Relaxed structures: Pna21 MgSiN2(010) on Pmc21 InGaN2(010) [wurtzite (10-10)]

2 cells of MgSiN2(010) on 3 of InGaN2(010), with [100] along [001]; the film is strained by +3.6% and +0.8% in the plane and −1.6% along its normal. The learned potential PET-MAD placed the film on the substrate, for up to three pairs of terminations. DFT then relaxed up to 6 Å on each side of the interface, with the rest of the substrate held and the rest of the film rigid, and the same atoms of each slab alone.

The interface (24 Ga, 24 In, 24 Mg, 96 N and 24 Si atoms), relaxed in r2SCAN+rVV10:
192
Lattice="0 5.4497 0 -10.0234 0 0 0 0 56" pbc="T T F"
N -8.353 3.511 7.5
N -5.012 3.511 7.5
N -1.671 3.511 7.5
Ga -8.356 5.277 7.866
Ga -5.015 5.277 7.866
Ga -1.673 5.277 7.866
N -6.685 0.595 8.449
N -3.344 0.595 8.449
N -0.003 0.595 8.449
In -6.681 2.744 8.447
In -3.34 2.744 8.447
In 0.001 2.744 8.447
N -6.684 3.261 10.611
N -3.343 3.261 10.611
N -0.002 3.261 10.611
In -6.685 5.421 10.601
In -3.344 5.421 10.601
In -0.003 5.421 10.601
Ga -8.354 2.728 11.513
Ga -5.013 2.728 11.513
Ga -1.671 2.728 11.513
N -8.355 0.78 11.623
N -5.014 0.78 11.623
N -1.673 0.78 11.623
N -8.353 3.499 13.302
N -5.012 3.499 13.302
N -1.671 3.499 13.302
Ga -8.353 5.442 13.401
Ga -5.012 5.442 13.401
Ga -1.671 5.442 13.401
N -6.682 0.553 14.31
N -3.341 0.553 14.31
N 0 0.553 14.31
In -6.682 2.724 14.376
In -3.341 2.724 14.376
In 0 2.724 14.376
In -6.682 5.449 16.399
In -3.341 5.449 16.399
In 0 5.449 16.399
N -6.682 3.278 16.465
N -3.341 3.278 16.465
N 0 3.278 16.465
Ga -8.353 2.717 17.374
Ga -5.012 2.717 17.374
Ga -1.671 2.717 17.374
N -8.353 0.774 17.473
N -5.012 0.774 17.473
N -1.671 0.774 17.473
N -8.353 3.499 19.151
N -5.012 3.499 19.151
N -1.671 3.499 19.151
Ga -8.353 5.442 19.249
Ga -5.012 5.442 19.249
Ga -1.671 5.442 19.249
N -6.682 0.553 20.158
N -3.341 0.553 20.158
N 0 0.553 20.158
In -6.682 2.724 20.224
In -3.341 2.724 20.224
In 0 2.724 20.224
In -6.682 5.449 22.248
In -3.341 5.449 22.248
In 0 5.449 22.248
N -6.682 3.278 22.314
N -3.341 3.278 22.314
N 0 3.278 22.314
Ga -8.353 2.717 23.223
Ga -5.012 2.717 23.223
Ga -1.671 2.717 23.223
N -8.353 0.774 23.321
N -5.012 0.774 23.321
N -1.671 0.774 23.321
N -8.366 3.5 24.974
N -4.906 3.499 25.007
N -1.771 3.498 25.015
Ga -8.36 5.436 25.073
Ga -4.926 5.445 25.12
Ga -1.742 5.448 25.129
N -6.642 0.542 25.859
N -0.039 0.54 25.914
In -6.633 2.681 25.885
In -0.059 2.687 25.927
N -3.331 0.539 26.244
In -3.344 2.742 26.306
N -6.649 3.309 27.94
In -6.636 5.433 27.913
N -0.043 3.305 28.007
In -0.027 5.442 27.992
Ga -8.349 2.597 28.382
N -3.353 3.239 28.538
In -3.292 0.041 28.631
N -8.321 0.847 28.661
Ga -5.254 2.703 29.163
Ga -1.418 2.677 29.247
N -5.253 0.762 29.287
N -1.389 0.731 29.461
N -5.824 3.669 30.744
N -1.223 3.661 30.846
Si -5.403 5.377 30.896
Si -0.722 5.324 30.994
Mg -7.936 3.714 31.122
Mg -3.244 3.543 31.175
N -9.048 5.386 31.226
N -3.761 0.022 31.259
N -6.394 0.595 32.158
N -1.348 0.665 32.403
Si -8.136 0.709 32.457
Mg -5.64 2.506 32.519
Mg -0.591 2.577 32.489
Si -3.058 0.716 32.632
N -8.484 2.446 32.69
N -3.572 2.394 32.828
N -8.438 5.174 33.931
N -3.524 5.142 34
Si -8.052 3.441 34.118
Mg -5.676 5.293 34.095
Mg -0.576 5.294 34.137
Si -3.064 3.439 34.17
N -6.32 3.316 34.294
N -1.318 3.346 34.299
N -8.835 2.788 35.514
N -3.816 2.772 35.571
Mg -8.116 0.841 35.695
Mg -3.118 0.828 35.71
Si -5.551 2.68 35.724
Si -0.551 2.686 35.71
N -5.999 0.968 35.896
N -0.987 0.968 35.896
N -6 3.694 37.106
N -0.988 3.694 37.106
Mg -8.128 3.561 37.31
Mg -3.116 3.561 37.31
Si -5.56 5.411 37.288
Si -0.549 5.411 37.288
N -8.839 0.063 37.475
N -3.827 0.063 37.475
N -6.332 0.616 38.698
N -1.321 0.616 38.698
Si -8.065 0.718 38.885
Si -3.054 0.718 38.885
Mg -5.623 2.569 38.861
Mg -0.612 2.569 38.861
N -8.503 2.436 39.066
N -3.491 2.436 39.066
N -8.505 5.16 40.277
N -3.493 5.16 40.277
Si -8.065 3.442 40.459
Si -3.054 3.442 40.459
Mg -5.623 5.293 40.482
Mg -0.612 5.293 40.482
N -6.333 3.34 40.646
N -1.322 3.34 40.646
N -8.839 2.787 41.867
N -3.827 2.787 41.867
Mg -8.129 0.836 42.032
Mg -3.117 0.836 42.032
Si -5.561 2.686 42.055
Si -0.549 2.686 42.055
N -5.999 0.968 42.237
N -0.987 0.968 42.237
N -6 3.694 43.448
N -0.988 3.694 43.448
Si -5.56 5.411 43.63
Si -0.549 5.411 43.63
Mg -8.128 3.561 43.652
Mg -3.116 3.561 43.652
N -8.836 0.059 43.814
N -3.825 0.059 43.814
N -6.329 0.601 45.044
N -1.317 0.601 45.044
Si -8.063 0.705 45.229
Si -3.052 0.705 45.229
Mg -5.635 2.559 45.153
Mg -0.623 2.559 45.153
N -8.506 2.428 45.392
N -3.495 2.428 45.392
N -8.511 5.149 46.622
N -3.499 5.149 46.622
Si -8.091 3.441 46.797
Si -3.079 3.441 46.797
Mg -5.616 5.248 46.876
Mg -0.605 5.248 46.876
N -6.353 3.354 46.974
N -1.342 3.354 46.974
Si -5.492 2.378 48.059
Si -0.481 2.378 48.059
N -8.878 2.75 48.164
N -3.866 2.75 48.164
Mg -8.07 0.857 48.38
Mg -3.058 0.857 48.38
N -6.05 0.918 48.532
N -1.038 0.918 48.532

The strained slab of Pna21 MgSiN2(010) alone (24 Mg, 48 N and 24 Si atoms), relaxed in r2SCAN+rVV10:
96
Lattice="0 5.4497 0 -10.0234 0 0 0 0 30.72" pbc="T T F"
N -6.037 3.644 6.502
N -1.026 3.644 6.502
Mg -8.058 3.572 6.646
Mg -3.046 3.573 6.646
N -8.857 0.02 6.861
N -3.846 0.02 6.861
Si -5.472 5.104 6.97
Si -0.461 5.104 6.97
N -6.337 0.637 8.05
N -1.325 0.637 8.05
Si -8.077 0.718 8.227
Si -3.066 0.718 8.227
Mg -5.599 2.528 8.151
Mg -0.588 2.528 8.151
N -8.502 2.426 8.406
N -3.49 2.426 8.406
N -8.494 5.155 9.633
N -3.482 5.155 9.633
Si -8.05 3.434 9.797
Si -3.038 3.434 9.797
Mg -5.62 5.284 9.871
Mg -0.609 5.284 9.871
N -6.312 3.328 9.981
N -1.301 3.328 9.981
N -8.82 2.784 11.213
N -3.809 2.784 11.213
Mg -8.117 0.837 11.38
Mg -3.105 0.837 11.38
Si -5.545 2.685 11.396
Si -0.534 2.685 11.396
N -5.989 0.969 11.584
N -0.977 0.969 11.584
N -5.989 3.695 12.794
N -0.978 3.695 12.794
Mg -8.118 3.562 12.998
Mg -3.106 3.562 12.998
Si -5.55 5.412 12.976
Si -0.538 5.412 12.976
N -8.829 0.064 13.163
N -3.817 0.064 13.163
N -6.322 0.617 14.386
N -1.31 0.617 14.386
Mg -5.613 2.57 14.549
Mg -0.601 2.57 14.549
Si -8.055 0.719 14.572
Si -3.043 0.719 14.572
N -8.492 2.438 14.754
N -3.481 2.438 14.754
N -8.495 5.161 15.965
N -3.483 5.161 15.965
Si -8.055 3.444 16.147
Si -3.043 3.444 16.147
Mg -5.613 5.294 16.17
Mg -0.602 5.294 16.17
N -6.323 3.341 16.334
N -1.311 3.341 16.334
N -8.829 2.788 17.555
N -3.817 2.788 17.555
Mg -8.118 0.837 17.72
Mg -3.107 0.837 17.72
Si -5.55 2.687 17.743
Si -0.539 2.687 17.743
N -5.989 0.969 17.925
N -0.977 0.969 17.925
N -5.989 3.695 19.136
N -0.978 3.695 19.136
Mg -8.118 3.562 19.34
Mg -3.106 3.562 19.34
Si -5.55 5.412 19.318
Si -0.538 5.412 19.318
N -8.826 0.06 19.502
N -3.814 0.06 19.502
N -6.319 0.602 20.732
N -1.307 0.602 20.732
Mg -5.624 2.56 20.84
Mg -0.613 2.56 20.84
Si -8.053 0.707 20.917
Si -3.042 0.707 20.917
N -8.496 2.429 21.08
N -3.484 2.429 21.08
N -8.5 5.15 22.31
N -3.489 5.15 22.31
Si -8.08 3.442 22.485
Si -3.069 3.442 22.485
Mg -5.606 5.249 22.564
Mg -0.594 5.249 22.564
N -6.343 3.355 22.662
N -1.331 3.355 22.662
Si -5.482 2.379 23.747
Si -0.47 2.379 23.747
N -8.867 2.751 23.852
N -3.856 2.751 23.852
Mg -8.059 0.858 24.068
Mg -3.048 0.858 24.068
N -6.039 0.919 24.22
N -1.028 0.919 24.22

The interface (24 Ga, 24 In, 24 Mg, 96 N and 24 Si atoms), relaxed in r2SCAN+rVV10:
192
Lattice="0 5.4497 0 -10.0234 0 0 0 0 56" pbc="T T F"
N -10.022 3.218 7.616
N -6.681 3.218 7.616
N -3.34 3.218 7.616
In -6.683 5.247 7.842
In -3.342 5.247 7.842
In -0.001 5.247 7.842
Ga -8.351 2.714 8.454
Ga -5.01 2.714 8.454
Ga -1.669 2.714 8.454
N -8.354 0.776 8.656
N -5.013 0.776 8.656
N -1.672 0.776 8.656
N -8.353 3.503 10.307
N -5.012 3.503 10.307
N -1.671 3.503 10.307
Ga -8.353 5.433 10.479
Ga -5.011 5.433 10.479
Ga -1.67 5.433 10.479
N -6.682 0.567 11.332
N -3.341 0.567 11.332
N 0 0.567 11.332
In -6.682 2.741 11.377
In -3.341 2.741 11.377
In 0 2.741 11.377
In -6.682 5.449 13.413
In -3.341 5.449 13.413
In 0 5.449 13.413
N -6.682 3.278 13.479
N -3.341 3.278 13.479
N 0 3.278 13.479
Ga -8.353 2.717 14.388
Ga -5.012 2.717 14.388
Ga -1.671 2.717 14.388
N -8.353 0.774 14.487
N -5.012 0.774 14.487
N -1.671 0.774 14.487
N -8.353 3.499 16.164
N -5.012 3.499 16.164
N -1.671 3.499 16.164
Ga -8.353 5.442 16.263
Ga -5.012 5.442 16.263
Ga -1.671 5.442 16.263
N -6.682 0.553 17.172
N -3.341 0.553 17.172
N 0 0.553 17.172
In -6.682 2.724 17.238
In -3.341 2.724 17.238
In 0 2.724 17.238
N -6.682 3.278 19.328
N -3.341 3.278 19.328
N 0 3.278 19.328
In -6.682 5.449 19.262
In -3.341 5.449 19.262
In 0 5.449 19.262
Ga -8.353 2.717 20.236
Ga -5.012 2.717 20.236
Ga -1.671 2.717 20.236
N -8.353 0.774 20.335
N -5.012 0.774 20.335
N -1.671 0.774 20.335
N -8.353 3.499 22.013
N -5.012 3.499 22.013
N -1.671 3.499 22.013
Ga -8.353 5.442 22.112
Ga -5.012 5.442 22.112
Ga -1.671 5.442 22.112
N -6.682 0.553 23.021
N -3.341 0.553 23.021
N 0 0.553 23.021
In -6.682 2.724 23.087
In -3.341 2.724 23.087
In 0 2.724 23.087
In -6.588 0.007 25.116
N -0.034 3.259 25.143
In -0.037 5.424 25.089
In -3.383 0.022 25.151
N -6.624 3.286 25.171
N -3.38 3.293 25.195
Ga -8.332 2.683 25.944
N -8.33 0.755 26.017
Ga -1.713 2.706 26.048
N -1.691 0.764 26.192
Ga -5.007 2.755 26.202
N -4.996 0.806 26.364
N -8.389 3.438 27.681
N -1.665 3.465 27.833
Ga -8.342 5.371 27.759
N -5.016 3.574 28.012
Ga -1.647 5.406 27.983
Ga -4.999 0.092 28.221
In -10.014 2.394 28.585
N -9.922 0.334 28.685
N -6.905 0.639 28.874
In -6.812 2.805 28.935
N -3.187 0.656 29.112
In -3.268 2.82 29.085
Si -7.167 0.202 30.628
N -7.556 3.949 30.608
Mg -9.65 4.636 30.643
N -3.127 3.966 30.846
Si -2.677 0.188 30.86
N -5.61 0.514 31.11
N -1.03 0.536 31.101
Mg -5.112 4.009 31.257
N -8.33 0.886 31.798
N -3.28 1.048 32.261
Si -0.012 1.173 32.297
Mg -7.629 2.847 32.337
Mg -2.385 2.905 32.382
Si -4.97 1.138 32.535
N -0.248 2.913 32.506
N -5.525 2.77 32.778
N -0.251 0.167 33.77
N -5.428 0.064 33.866
Mg -7.572 0.22 33.936
Si -9.901 3.87 33.949
Mg -2.45 0.227 33.984
Si -4.956 3.818 34.074
N -8.181 3.706 34.158
N -3.204 3.732 34.161
N -0.687 3.212 35.345
N -5.689 3.159 35.475
Mg -4.997 1.217 35.576
Mg -9.99 1.258 35.554
Si -7.423 3.075 35.593
Si -2.424 3.086 35.57
N -7.871 1.365 35.758
N -2.859 1.365 35.758
N -7.872 4.091 36.969
N -2.86 4.091 36.969
Si -7.432 0.358 37.151
Si -2.421 0.358 37.151
Mg -10 3.958 37.173
Mg -4.988 3.958 37.173
N -5.699 0.46 37.338
N -0.688 0.46 37.338
N -8.204 1.013 38.56
N -3.193 1.013 38.56
Si -9.937 1.115 38.747
Si -4.926 1.115 38.747
Mg -7.495 2.966 38.723
Mg -2.484 2.966 38.723
N -5.363 2.833 38.928
N -0.351 2.833 38.928
N -5.365 0.107 40.139
N -0.353 0.107 40.139
Mg -7.495 0.24 40.345
Mg -2.484 0.24 40.345
Si -9.937 3.839 40.321
Si -4.926 3.839 40.321
N -8.205 3.737 40.508
N -3.194 3.737 40.508
N -5.699 3.184 41.73
N -0.688 3.184 41.73
Mg -10.001 1.232 41.895
Mg -4.989 1.232 41.895
Si -7.433 3.083 41.918
Si -2.421 3.083 41.918
N -7.871 1.365 42.1
N -2.859 1.365 42.1
N -7.872 4.091 43.31
N -2.86 4.091 43.31
Si -7.432 0.358 43.492
Si -2.421 0.358 43.492
Mg -10 3.958 43.514
Mg -4.988 3.958 43.514
N -5.697 0.456 43.677
N -0.685 0.456 43.677
N -8.201 0.998 44.906
N -3.189 0.998 44.906
Mg -7.506 2.955 45.015
Mg -2.495 2.955 45.015
Si -9.935 1.102 45.092
Si -4.924 1.102 45.092
N -5.367 2.825 45.254
N -0.355 2.825 45.254
N -5.371 0.096 46.484
N -0.359 0.096 46.484
Mg -7.488 0.195 46.738
Mg -2.477 0.195 46.738
Si -9.963 3.838 46.66
Si -4.951 3.838 46.66
N -8.225 3.751 46.837
N -3.214 3.751 46.837
Si -7.364 2.775 47.922
Si -2.353 2.775 47.922
N -5.738 3.147 48.027
N -0.726 3.147 48.027
Mg -9.942 1.253 48.243
Mg -4.93 1.253 48.243
N -7.922 1.315 48.394
N -2.91 1.315 48.394

The interface (24 Ga, 24 In, 24 Mg, 96 N and 24 Si atoms), relaxed in r2SCAN+rVV10:
192
Lattice="0 5.4497 0 -10.0234 0 0 0 0 56" pbc="T T F"
N -10.022 3.218 7.463
N -6.681 3.218 7.463
N -3.34 3.218 7.463
In -6.683 5.247 7.688
In -3.342 5.247 7.688
In -0.001 5.247 7.688
Ga -8.351 2.714 8.301
Ga -5.01 2.714 8.301
Ga -1.669 2.714 8.301
N -8.354 0.776 8.503
N -5.013 0.776 8.503
N -1.672 0.776 8.503
N -8.353 3.503 10.154
N -5.012 3.503 10.154
N -1.671 3.503 10.154
Ga -8.353 5.433 10.326
Ga -5.011 5.433 10.326
Ga -1.67 5.433 10.326
N -6.682 0.567 11.178
N -3.341 0.567 11.178
N 0 0.567 11.178
In -6.682 2.741 11.224
In -3.341 2.741 11.224
In 0 2.741 11.224
N -6.682 3.278 13.326
N -3.341 3.278 13.326
N 0 3.278 13.326
In -6.682 5.449 13.26
In -3.341 5.449 13.26
In 0 5.449 13.26
Ga -8.353 2.717 14.235
Ga -5.012 2.717 14.235
Ga -1.671 2.717 14.235
N -8.353 0.774 14.334
N -5.012 0.774 14.334
N -1.671 0.774 14.334
N -8.353 3.499 16.011
N -5.012 3.499 16.011
N -1.671 3.499 16.011
Ga -8.353 5.442 16.11
Ga -5.012 5.442 16.11
Ga -1.671 5.442 16.11
N -6.682 0.553 17.019
N -3.341 0.553 17.019
N 0 0.553 17.019
In -6.682 2.724 17.085
In -3.341 2.724 17.085
In 0 2.724 17.085
In -6.682 5.449 19.108
In -3.341 5.449 19.108
In 0 5.449 19.108
N -6.682 3.278 19.174
N -3.341 3.278 19.174
N 0 3.278 19.174
Ga -8.353 2.717 20.083
Ga -5.012 2.717 20.083
Ga -1.671 2.717 20.083
N -8.353 0.774 20.182
N -5.012 0.774 20.182
N -1.671 0.774 20.182
N -8.353 3.499 21.86
N -5.012 3.499 21.86
N -1.671 3.499 21.86
Ga -8.353 5.442 21.959
Ga -5.012 5.442 21.959
Ga -1.671 5.442 21.959
N -6.682 0.553 22.867
N -3.341 0.553 22.867
N 0 0.553 22.867
In -6.682 2.724 22.933
In -3.341 2.724 22.933
In 0 2.724 22.933
In -10.008 0.01 24.949
In -6.637 0.012 24.982
In -3.397 0.007 24.964
N -6.637 3.287 25.021
N -3.4 3.284 25.033
N -0.002 3.291 24.998
Ga -8.321 2.728 25.845
Ga -1.704 2.722 25.836
N -1.693 0.791 25.935
N -8.327 0.795 25.988
Ga -5.03 2.706 26.02
N -5.006 0.76 26.165
N -8.327 3.542 27.597
N -1.707 3.527 27.608
Ga -1.682 0.02 27.717
Ga -8.347 0.026 27.799
N -5.047 3.472 27.867
Ga -4.984 5.441 28.015
In -0.001 2.617 28.397
N -0.026 0.577 28.55
In -3.273 2.617 28.729
N -6.737 0.538 28.821
N -3.217 0.494 28.822
In -6.812 2.669 28.809
Mg -2.19 5.288 30.637
N -7.799 3.312 30.728
Mg -7.054 5.295 30.745
N -2.881 3.301 30.769
Si -9.373 3.497 31.245
N -5.111 5.019 31.342
N -0.14 4.954 31.326
Si -4.405 3.53 31.358
N -10.006 2.308 32.305
N -5.061 2.333 32.369
Si -9.571 0.599 32.526
Mg -7.126 2.5 32.523
Mg -2.052 2.511 32.471
Si -4.556 0.638 32.572
N -7.831 0.539 32.667
N -2.82 0.575 32.672
N -5.33 0.035 34.012
N -0.317 0.045 33.988
Mg -9.67 3.525 34.129
Si -7.075 5.362 34.107
Si -2.058 5.375 34.096
Mg -4.639 3.531 34.166
N -7.531 3.642 34.295
N -2.5 3.643 34.278
N -7.543 0.925 35.502
N -2.525 0.925 35.502
Mg -9.648 0.8 35.742
Si -7.096 2.634 35.691
Si -2.08 2.636 35.686
Mg -4.631 0.804 35.754
N -5.358 2.74 35.888
N -0.346 2.74 35.888
N -7.863 3.292 37.111
N -2.851 3.292 37.111
Si -9.596 3.394 37.297
Si -4.584 3.394 37.297
Mg -7.154 5.246 37.273
Mg -2.142 5.246 37.273
N -5.021 5.113 37.478
N -0.01 5.113 37.478
N -5.024 2.387 38.689
N -0.012 2.387 38.689
Si -9.596 0.669 38.871
Si -4.584 0.669 38.871
Mg -7.154 2.52 38.895
Mg -2.142 2.52 38.895
N -7.864 0.567 39.058
N -2.852 0.567 39.058
N -5.358 0.014 40.28
N -0.346 0.014 40.28
Mg -9.659 3.512 40.445
Mg -4.648 3.512 40.445
Si -7.091 5.362 40.468
Si -2.079 5.362 40.468
N -7.53 3.645 40.65
N -2.518 3.645 40.65
N -7.53 0.92 41.86
N -2.518 0.92 41.86
Si -7.091 2.638 42.042
Si -2.079 2.638 42.042
Mg -9.659 0.788 42.064
Mg -4.647 0.788 42.064
N -5.358 2.74 42.229
N -0.346 2.74 42.229
N -7.863 3.292 43.452
N -2.851 3.292 43.452
Si -9.596 3.394 43.638
Si -4.584 3.394 43.638
Mg -7.154 5.246 43.615
Mg -2.142 5.246 43.615
N -5.027 5.107 43.825
N -0.016 5.107 43.825
N -5.02 2.387 45.033
N -0.009 2.387 45.033
Si -9.591 0.667 45.215
Si -4.579 0.667 45.215
Mg -7.157 2.512 45.202
Mg -2.146 2.512 45.202
N -7.853 0.551 45.383
N -2.841 0.551 45.383
N -5.347 0.022 46.639
N -0.335 0.022 46.639
Mg -9.626 3.537 46.837
Mg -4.614 3.537 46.837
Si -7.082 5.378 46.82
Si -2.071 5.378 46.82
N -7.554 3.67 47.008
N -2.543 3.67 47.008
N -7.584 0.968 48.126
N -2.573 0.968 48.126
Si -6.874 2.506 48.082
Si -1.862 2.506 48.082
Mg -9.597 0.902 48.388
Mg -4.585 0.902 48.388
N -5.333 2.737 48.554
N -0.321 2.737 48.554

The strained slab of Pna21 MgSiN2(010) alone (24 Mg, 48 N and 24 Si atoms), relaxed in r2SCAN+rVV10:
96
Lattice="0 5.4497 0 -10.0234 0 0 0 0 32" pbc="T T F"
N -7.842 3.302 7.103
N -2.83 3.302 7.102
Mg -7.094 5.138 7.279
Mg -2.082 5.138 7.28
N -5.084 5.065 7.547
N -0.072 5.065 7.547
Si -9.383 3.526 7.581
Si -4.372 3.526 7.581
N -5.053 2.359 8.657
N -0.041 2.359 8.657
Mg -7.124 2.498 8.819
Mg -2.112 2.498 8.819
Si -9.59 0.655 8.852
Si -4.578 0.655 8.853
N -7.853 0.564 9.028
N -2.842 0.564 9.028
N -5.347 0.032 10.291
N -0.335 0.032 10.291
Mg -9.666 3.52 10.463
Mg -4.655 3.52 10.463
Si -7.087 5.364 10.451
Si -2.075 5.363 10.451
N -7.531 3.643 10.63
N -2.52 3.643 10.63
N -7.543 0.921 11.841
N -2.531 0.921 11.841
Si -7.098 2.635 12.023
Si -2.086 2.635 12.023
Mg -9.657 0.792 12.064
Mg -4.645 0.792 12.064
N -5.362 2.736 12.217
N -0.35 2.736 12.217
N -7.867 3.288 13.44
N -2.855 3.288 13.44
Si -9.6 3.39 13.626
Si -4.588 3.39 13.626
Mg -7.158 5.241 13.602
Mg -2.146 5.241 13.602
N -5.025 5.109 13.807
N -0.014 5.109 13.807
N -5.028 2.383 15.018
N -0.016 2.383 15.018
Si -9.6 0.665 15.2
Si -4.588 0.665 15.2
Mg -7.158 2.516 15.224
Mg -2.146 2.516 15.224
N -7.868 0.563 15.387
N -2.856 0.563 15.387
N -5.362 0.01 16.609
N -0.35 0.01 16.609
Mg -9.663 3.508 16.774
Mg -4.652 3.508 16.774
Si -7.095 5.358 16.797
Si -2.083 5.358 16.797
N -7.534 3.64 16.979
N -2.522 3.64 16.979
N -7.534 0.916 18.189
N -2.522 0.916 18.189
Mg -9.662 0.784 18.393
Mg -4.651 0.784 18.393
Si -7.095 2.633 18.371
Si -2.083 2.633 18.371
N -5.362 2.736 18.558
N -0.35 2.736 18.558
N -7.867 3.288 19.781
N -2.855 3.288 19.781
Mg -7.158 5.241 19.944
Mg -2.146 5.241 19.944
Si -9.6 3.39 19.967
Si -4.588 3.39 19.967
N -5.031 5.103 20.154
N -0.02 5.103 20.154
N -5.024 2.383 21.363
N -0.012 2.383 21.363
Si -9.595 0.663 21.544
Si -4.583 0.663 21.544
Mg -7.161 2.508 21.531
Mg -2.15 2.508 21.531
N -7.857 0.547 21.712
N -2.845 0.547 21.712
N -5.351 0.018 22.968
N -0.339 0.018 22.968
Si -7.086 5.373 23.149
Si -2.074 5.373 23.149
Mg -9.63 3.533 23.166
Mg -4.618 3.533 23.166
N -7.558 3.666 23.337
N -2.546 3.666 23.337
Si -6.878 2.502 24.411
Si -1.866 2.502 24.411
N -7.588 0.964 24.455
N -2.577 0.964 24.455
Mg -9.601 0.898 24.717
Mg -4.589 0.898 24.717
N -5.337 2.732 24.883
N -0.325 2.732 24.883
